Relaxed structures from a DFT study of these cases:
- Ni (Fm-3m)
- pseudomorphic Ni on Al(110)

They can include metastable forms and reference structures, such as a clean host or a free molecule. Learned potentials proposed many of the starting structures, and made any amorphous part.

Whole layers (Al11Ni), relaxed in r2SCAN+rVV10 with the first 3 atoms held:
12
Lattice="2.821 0 0 0 3.9895 0 0 0 36.1" pbc="T T F"
Al 0 0 2
Al 1.411 1.995 3.411
Al 0 0 4.821
Al 1.409 1.995 6.204
Al 2.819 0 7.637
Al 1.407 1.995 9.054
Al 2.818 0 10.493
Al 1.406 1.995 11.858
Al 2.815 0 13.284
Al 1.404 1.995 14.649
Ni 2.817 1.995 16.564
Al 1.406 0 16.859

Whole layers (Al11Ni), relaxed in PBEsol with the first 3 atoms held:
12
Lattice="2.8386 0 0 0 4.0143 0 0 0 36.3245" pbc="T T F"
Al 0 0 2.012
Al 1.419 2.007 3.432
Al 0 0 4.851
Al 1.419 2.007 6.25
Al 0 0 7.679
Al 1.419 2.007 9.109
Al 0 0 10.538
Al 1.419 2.007 11.921
Al 0 0 13.375
Al 1.419 2.007 14.721
Al 0 0 16.672
Ni 1.419 2.007 16.984

Whole layers (Al11Ni), relaxed in PBEsol with the first 3 atoms held:
12
Lattice="2.8386 0 0 0 4.0143 0 0 0 36.3245" pbc="T T F"
Al 0 0 2.012
Al 1.419 2.007 3.432
Al 0 0 4.851
Al 1.419 2.007 6.243
Al 2.838 0 7.682
Al 1.419 2.007 9.104
Al 0.001 4.014 10.555
Al 1.42 2.007 11.921
Al 2.837 4.014 13.37
Al 1.417 2.007 14.71
Ni 2.838 2.006 16.616
Al 1.419 4.013 16.867

Whole layers (Al11Ni), relaxed in rev-vdW-DF2 with the first 3 atoms held:
12
Lattice="2.8594 0 0 0 4.0438 0 0 0 36.5913" pbc="T T F"
Al 0 0 2.027
Al 1.43 2.022 3.457
Al 0 0 4.887
Al 1.43 2.022 6.29
Al 0 0 7.729
Al 1.43 2.022 9.17
Al 0 0 10.611
Al 1.43 2.022 11.993
Al 0 0 13.462
Al 1.43 2.022 14.821
Al 0 0 16.941
Ni 1.43 2.022 17.107

Whole layers (Al11Ni), relaxed in rev-vdW-DF2 with the first 3 atoms held:
12
Lattice="2.8594 0 0 0 4.0438 0 0 0 36.5913" pbc="T T F"
Al 0 0 2.027
Al 1.43 2.022 3.457
Al 0 0 4.887
Al 1.429 2.022 6.283
Al 2.858 0 7.735
Al 1.431 2.022 9.168
Al 0.002 4.043 10.632
Al 1.433 2.022 12
Al 0.001 4.043 13.46
Al 1.433 2.021 14.808
Ni 0.004 2.02 16.729
Al 1.435 4.042 17.015

Whole layers (Al11Ni), relaxed in RPBE with the first 3 atoms held:
12
Lattice="2.8748 0 0 0 4.0656 0 0 0 36.7888" pbc="T T F"
Al 0 0 2.038
Al 1.437 2.033 3.476
Al 0 0 4.913
Al 1.437 2.033 6.33
Al 0 0 7.775
Al 1.437 2.033 9.223
Al 0 0 10.671
Al 1.437 2.032 12.071
Al 0 0 13.546
Al 1.437 2.032 14.901
Al 0 0 16.826
Ni 1.437 2.033 17.21

Whole layers (Al11Ni), relaxed in RPBE with the first 3 atoms held:
12
Lattice="2.8748 0 0 0 4.0656 0 0 0 36.7888" pbc="T T F"
Al 0 0 2.038
Al 1.437 2.033 3.476
Al 0 0 4.913
Al 1.435 2.033 6.321
Al 2.87 0 7.778
Al 1.431 2.032 9.22
Al 2.867 4.065 10.688
Al 1.427 2.032 12.071
Al 2.862 4.065 13.536
Al 1.422 2.032 14.898
Ni 2.859 2.032 16.852
Al 1.423 4.064 17.099

Whole layers (Al11Ni), relaxed in r2SCAN+rVV10 with the first 3 atoms held:
12
Lattice="2.821 0 0 0 3.9895 0 0 0 36.1" pbc="T T F"
Al 0 0 2
Al 1.411 1.995 3.411
Al 0 0 4.821
Al 1.411 1.995 6.213
Al 0 0 7.638
Al 1.411 1.995 9.061
Al 0 0 10.485
Al 1.411 1.995 11.866
Al 0 0 13.309
Al 1.411 1.995 14.654
Al 0 0 16.514
Ni 1.411 1.995 16.911

Whole layers (Al11Ni2), relaxed in PBEsol with the first 3 atoms held:
13
Lattice="2.8386 0 0 0 4.0143 0 0 0 36.3245" pbc="T T F"
Al 0 0 2.012
Al 1.419 2.007 3.432
Al 0 0 4.851
Al 1.419 2.007 6.25
Al 0 0 7.677
Al 1.419 2.007 9.107
Al 0 0 10.534
Al 1.419 2.008 11.921
Al 0 0 13.366
Al 1.419 2.008 14.719
Al 0 0.001 16.431
Ni 1.419 2.008 17.024
Ni 1.419 0.001 18.312

Whole layers (Al11Ni2), relaxed in rev-vdW-DF2 with the first 3 atoms held:
13
Lattice="2.8594 0 0 0 4.0438 0 0 0 36.5913" pbc="T T F"
Al 0 0 2.027
Al 1.43 2.022 3.457
Al 0 0 4.887
Al 1.43 2.022 6.292
Al 0 0 7.728
Al 1.43 2.022 9.168
Al 0 0 10.605
Al 1.43 2.022 11.993
Al 0 0 13.455
Al 1.43 2.022 14.807
Al 0 0 16.563
Ni 1.43 2.022 17.122
Ni 1.43 0.001 18.452

Whole layers (Al11Ni2), relaxed in RPBE with the first 3 atoms held:
13
Lattice="2.8748 0 0 0 4.0656 0 0 0 36.7888" pbc="T T F"
Al 0 0 2.038
Al 1.437 2.033 3.476
Al 0 0 4.913
Al 1.437 2.033 6.328
Al 0 0 7.772
Al 1.437 2.033 9.221
Al 0 0 10.666
Al 1.437 2.033 12.068
Al 0 0 13.535
Al 1.437 2.033 14.901
Al 0 0 16.659
Ni 1.437 2.033 17.246
Ni 1.437 0 18.599

Whole layers (Al11Ni2, net moment 0.7 μB), relaxed in r2SCAN+rVV10 with the first 3 atoms held:
13
Lattice="2.821 0 0 0 3.9895 0 0 0 36.1" pbc="T T F"
Al 0 0 2
Al 1.411 1.995 3.411
Al 0 0 4.821
Al 1.411 1.995 6.219
Al 0 0 7.638
Al 1.411 1.995 9.065
Al 0 0 10.475
Al 1.411 1.995 11.881
Al 0 0 13.29
Al 1.411 1.995 14.703
Al 0 0 16.094
Ni 1.411 1.995 17.121
Ni 0 0 18.285

Whole layers (Al11Ni2, net moment 0.9 μB), relaxed in r2SCAN+rVV10 with the first 3 atoms held:
13
Lattice="2.821 0 0 0 3.9895 0 0 0 36.1" pbc="T T F"
Al 0 0 2
Al 1.411 1.995 3.411
Al 0 0 4.821
Al 1.411 1.995 6.213
Al 0 0 7.636
Al 1.411 1.995 9.06
Al 0 0 10.478
Al 1.411 1.995 11.865
Al 0 0 13.298
Al 1.411 1.995 14.653
Al 0 0 16.282
Ni 1.411 1.995 16.98
Ni 1.411 0 18.216

Whole layers (Al11Ni2, net moment 0.2 μB), relaxed in r2SCAN+rVV10 with the first 3 atoms held:
13
Lattice="2.821 0 0 0 3.9895 0 0 0 36.1" pbc="T T F"
Al 0 0 2
Al 1.411 1.995 3.411
Al 0 0 4.821
Al 1.411 1.995 6.219
Al 0 0 7.643
Al 1.411 1.995 9.069
Al 0 0 10.476
Al 1.411 1.995 11.908
Al 0 0 13.272
Al 1.411 1.995 14.82
Al 0 0 15.937
Ni 0 1.995 17.167
Ni 1.411 0 17.743

Whole layers (Al11Ni2, net moment 1 μB), relaxed in r2SCAN+rVV10 with the first 3 atoms held:
13
Lattice="2.821 0 0 0 3.9895 0 0 0 36.1" pbc="T T F"
Al 0 0 2
Al 1.411 1.995 3.411
Al 0 0 4.821
Al 1.411 1.995 6.219
Al 0 0 7.64
Al 1.411 1.995 9.068
Al 0 0 10.472
Al 1.411 1.995 11.91
Al 0 0 13.26
Al 1.411 1.995 14.821
Al 0 0 15.956
Ni 0 1.995 17.057
Ni 0 0 18.291

Whole layers (Al11Ni3), relaxed in PBEsol with the first 3 atoms held:
14
Lattice="2.8386 0 0 0 4.0143 0 0 0 36.3245" pbc="T T F"
Al 0 0 2.012
Al 1.419 2.007 3.432
Al 0 0 4.851
Al 1.418 2.007 6.248
Al 0 0 7.686
Al 1.418 2.007 9.111
Al 0.001 0 10.558
Al 1.42 2.007 11.933
Al 0.001 0 13.372
Al 1.42 2.007 14.722
Ni 0 2.006 16.663
Al 1.42 4.014 16.783
Ni 1.421 2.007 18.612
Ni 0.002 4.014 18.632

Whole layers (Al11Ni3, net moment 0.4 μB), relaxed in rev-vdW-DF2 with the first 3 atoms held:
14
Lattice="2.8594 0 0 0 4.0438 0 0 0 36.5913" pbc="T T F"
Al 0 0 2.027
Al 1.43 2.022 3.457
Al 0 0 4.887
Al 1.43 2.022 6.296
Al 0 0 7.734
Al 1.43 2.022 9.174
Al 0 0 10.613
Al 1.43 2.022 11.999
Al 0 0 13.476
Al 1.43 2.022 14.839
Al 0 0 16.843
Ni 1.43 2.022 17.155
Ni 1.43 0 18.807
Ni 0 2.022 19.052

Whole layers (Al11Ni3), relaxed in rev-vdW-DF2 with the first 3 atoms held:
14
Lattice="2.8594 0 0 0 4.0438 0 0 0 36.5913" pbc="T T F"
Al 0 0 2.027
Al 1.43 2.022 3.457
Al 0 0 4.887
Al 1.43 2.021 6.289
Al 2.859 4.041 7.739
Al 1.429 2.019 9.172
Al 2.858 4.04 10.632
Al 1.429 2.017 12.007
Al 2.858 4.036 13.46
Al 1.429 2.014 14.816
Ni 2.859 2.018 16.757
Al 1.43 4.032 16.944
Ni 1.43 1.8 18.752
Ni 0 3.808 18.803

Whole layers (Al11Ni3, net moment 0.7 μB), relaxed in RPBE with the first 3 atoms held:
14
Lattice="2.8748 0 0 0 4.0656 0 0 0 36.7888" pbc="T T F"
Al 0 0 2.038
Al 1.437 2.033 3.476
Al 0 0 4.913
Al 1.437 2.033 6.333
Al 0 0 7.779
Al 1.437 2.033 9.227
Al 0 0 10.672
Al 1.437 2.033 12.074
Al 0 0 13.552
Al 1.437 2.033 14.924
Al 0 0 16.86
Ni 1.437 2.033 17.269
Ni 1.437 0 18.892
Ni 0 2.033 19.21

Whole layers (Al11Ni3), relaxed in RPBE with the first 3 atoms held:
14
Lattice="2.8748 0 0 0 4.0656 0 0 0 36.7888" pbc="T T F"
Al 0 0 2.038
Al 1.437 2.033 3.476
Al 0 0 4.913
Al 1.437 2.034 6.325
Al 0 0.002 7.782
Al 1.437 2.036 9.225
Al 2.875 0.004 10.689
Al 1.437 2.038 12.079
Al 2.874 0.007 13.534
Al 1.437 2.041 14.907
Ni 2.874 2.039 16.877
Al 1.437 0.012 17.067
Ni 1.437 2.2 18.91
Ni 2.874 0.176 18.967

Whole layers (Al11Ni3, net moment 1.3 μB), relaxed in r2SCAN+rVV10 with the first 3 atoms held:
14
Lattice="2.821 0 0 0 3.9895 0 0 0 36.1" pbc="T T F"
Al 0 0 2
Al 1.411 1.995 3.411
Al 0 0 4.821
Al 1.411 1.995 6.217
Al 0 0 7.642
Al 1.411 1.995 9.066
Al 0 0 10.489
Al 1.411 1.995 11.874
Al 0 0 13.316
Al 1.411 1.995 14.669
Al 0 0 16.476
Ni 1.411 1.995 16.98
Ni 1.41 0 18.51
Ni 0 1.995 18.851

Whole layers (Al11Ni3, net moment 1 μB), relaxed in r2SCAN+rVV10 with the first 3 atoms held:
14
Lattice="2.821 0 0 0 3.9895 0 0 0 36.1" pbc="T T F"
Al 0 0 2
Al 1.411 1.995 3.411
Al 0 0 4.821
Al 1.411 1.995 6.209
Al 0.001 0 7.64
Al 1.412 1.995 9.06
Al 0.003 0 10.496
Al 1.414 1.995 11.867
Al 0.004 0 13.285
Al 1.415 1.995 14.661
Ni 0.005 1.993 16.6
Al 1.416 3.989 16.793
Ni 1.416 2.008 18.599
Ni 0.005 0.014 18.67

Whole layers (Al11Ni3, net moment 1.4 μB), relaxed in r2SCAN+rVV10 with the first 3 atoms held:
14
Lattice="2.821 0 0 0 3.9895 0 0 0 36.1" pbc="T T F"
Al 0 0 2
Al 1.411 1.995 3.411
Al 0 0 4.821
Al 1.411 1.995 6.216
Al 0 0 7.642
Al 1.411 1.995 9.066
Al 0 0 10.489
Al 1.411 1.995 11.874
Al 0 0 13.317
Al 1.411 1.995 14.667
Al 0 0 16.458
Ni 1.411 1.995 16.976
Ni 1.411 0 18.486
Ni 0 1.995 18.88

Whole layers (Al11Ni3, net moment 1.3 μB), relaxed in r2SCAN+rVV10 with the first 3 atoms held:
14
Lattice="2.821 0 0 0 3.9895 0 0 0 36.1" pbc="T T F"
Al 0 0 2
Al 1.411 1.995 3.411
Al 0 0 4.821
Al 1.411 1.995 6.215
Al 0 0 7.636
Al 1.411 1.995 9.059
Al 0 0 10.478
Al 1.411 1.995 11.87
Al 0 0 13.302
Al 1.411 1.995 14.652
Al 0 0 16.3
Ni 1.411 1.995 16.968
Ni 1.411 0 18.283
Ni 1.411 1.995 19.367

Whole layers (Al11Ni3, net moment 1.6 μB), relaxed in r2SCAN+rVV10 with the first 3 atoms held:
14
Lattice="2.821 0 0 0 3.9895 0 0 0 36.1" pbc="T T F"
Al 0 0 2
Al 1.411 1.995 3.411
Al 0 0 4.821
Al 1.411 1.995 6.22
Al 0 0 7.641
Al 1.411 1.995 9.066
Al 0 0 10.463
Al 1.411 1.995 11.907
Al 0 0 13.264
Al 1.411 1.995 14.816
Al 0 0 15.932
Ni 0 1.995 17.114
Ni 1.411 0 17.847
Ni 1.411 1.995 19.088

Whole layers (Al11Ni3, net moment 1.7 μB), relaxed in r2SCAN+rVV10 with the first 3 atoms held:
14
Lattice="2.821 0 0 0 3.9895 0 0 0 36.1" pbc="T T F"
Al 0 0 2
Al 1.411 1.995 3.411
Al 0 0 4.821
Al 1.411 1.995 6.218
Al 0 0 7.636
Al 1.411 1.995 9.064
Al 0 0 10.468
Al 1.411 1.995 11.912
Al 0 0 13.26
Al 1.411 1.995 14.785
Al 0 0 15.976
Ni 0 1.995 16.955
Ni 1.411 0 18.076
Ni 0 1.996 19.148

Whole layers (Al11Ni3, net moment 1.6 μB), relaxed in r2SCAN+rVV10 with the first 3 atoms held:
14
Lattice="2.821 0 0 0 3.9895 0 0 0 36.1" pbc="T T F"
Al 0 0 2
Al 1.411 1.995 3.411
Al 0 0 4.821
Al 1.411 1.995 6.22
Al 0 0 7.641
Al 1.411 1.995 9.071
Al 0 0 10.473
Al 1.411 1.995 11.915
Al 0 0 13.267
Al 1.411 1.995 14.816
Al 0 0 15.989
Ni 0 1.995 17.001
Ni 0 0 18.472
Ni 1.411 1.995 18.887

Whole layers (Al11Ni3, net moment 1.6 μB), relaxed in r2SCAN+rVV10 with the first 3 atoms held:
14
Lattice="2.821 0 0 0 3.9895 0 0 0 36.1" pbc="T T F"
Al 0 0 2
Al 1.411 1.995 3.411
Al 0 0 4.821
Al 1.411 1.995 6.219
Al 0 0 7.639
Al 1.411 1.995 9.067
Al 0 0 10.47
Al 1.411 1.995 11.916
Al 0 0 13.262
Al 1.411 1.995 14.82
Al 0 0 15.959
Ni 0 1.995 17.009
Ni 0 0 18.35
Ni 0 1.995 19.376

Whole layers (Al11Ni3, net moment 1 μB), relaxed in r2SCAN+rVV10 with the first 3 atoms held:
14
Lattice="2.821 0 0 0 3.9895 0 0 0 36.1" pbc="T T F"
Al 0 0 2
Al 1.411 1.995 3.411
Al 0 0 4.821
Al 1.413 1.995 6.209
Al 0.004 0 7.64
Al 1.413 1.995 9.061
Al 0.002 0 10.496
Al 1.41 1.994 11.868
Al 2.819 3.989 13.286
Al 1.407 1.994 14.662
Ni 2.816 1.993 16.601
Al 1.407 3.988 16.794
Ni 1.405 1.993 18.6
Ni 2.817 3.988 18.672

Whole layers (Al11Ni), relaxed in r2SCAN+rVV10 with the first 3 atoms held:
12
Lattice="2.821 0 0 0 3.9895 0 0 0 36.1" pbc="T T F"
Al 0 0 2
Al 1.411 1.995 3.411
Al 0 0 4.821
Al 1.411 1.995 6.209
Al 0 0 7.63
Al 1.411 1.995 9.054
Al 0 0 10.468
Al 1.411 1.995 11.866
Al 0 0 13.265
Al 1.411 1.995 14.623
Ni 0 0 15.74
Al 1.411 1.995 17.159

Whole layers (Al11Ni), relaxed in r2SCAN+rVV10 with the first 3 atoms held:
12
Lattice="2.821 0 0 0 3.9895 0 0 0 36.1" pbc="T T F"
Al 0 0 2
Al 1.411 1.995 3.411
Al 0 0 4.821
Al 1.408 1.994 6.206
Al 2.818 3.989 7.625
Al 1.405 1.994 9.052
Al 2.815 3.989 10.45
Al 1.404 1.994 11.866
Al 2.814 3.988 13.207
Al 1.403 1.993 14.753
Ni 2.813 3.988 15.562
Al 2.812 1.994 17.114

Whole layers (Al11Ni), relaxed in PBEsol with the first 3 atoms held:
12
Lattice="2.8386 0 0 0 4.0143 0 0 0 36.3245" pbc="T T F"
Al 0 0 2.012
Al 1.419 2.007 3.432
Al 0 0 4.851
Al 1.419 2.007 6.244
Al 0 0 7.666
Al 1.419 2.007 9.101
Al 0 0 10.501
Al 1.42 2.007 11.928
Al 0.001 0 13.267
Al 1.421 2.007 14.819
Ni 0.002 0 15.626
Al 0.002 2.007 17.179

Whole layers (Al11Ni), relaxed in rev-vdW-DF2 with the first 3 atoms held:
12
Lattice="2.8594 0 0 0 4.0438 0 0 0 36.5913" pbc="T T F"
Al 0 0 2.027
Al 1.43 2.022 3.457
Al 0 0 4.887
Al 1.429 2.022 6.284
Al 0 0 7.715
Al 1.43 2.022 9.163
Al 0.001 0 10.566
Al 1.43 2.022 12.005
Al 0.001 0 13.34
Al 1.43 2.022 14.912
Ni 0 0 15.709
Al 0 2.022 17.297

Whole layers (Al11Ni), relaxed in RPBE with the first 3 atoms held:
12
Lattice="2.8748 0 0 0 4.0656 0 0 0 36.7888" pbc="T T F"
Al 0 0 2.038
Al 1.437 2.033 3.476
Al 0 0 4.913
Al 1.437 2.033 6.321
Al 0 0 7.76
Al 1.437 2.033 9.214
Al 0 0 10.63
Al 1.438 2.033 12.075
Al 0.001 0 13.426
Al 1.439 2.033 15.003
Ni 0.001 0 15.827
Al 0.001 2.033 17.413
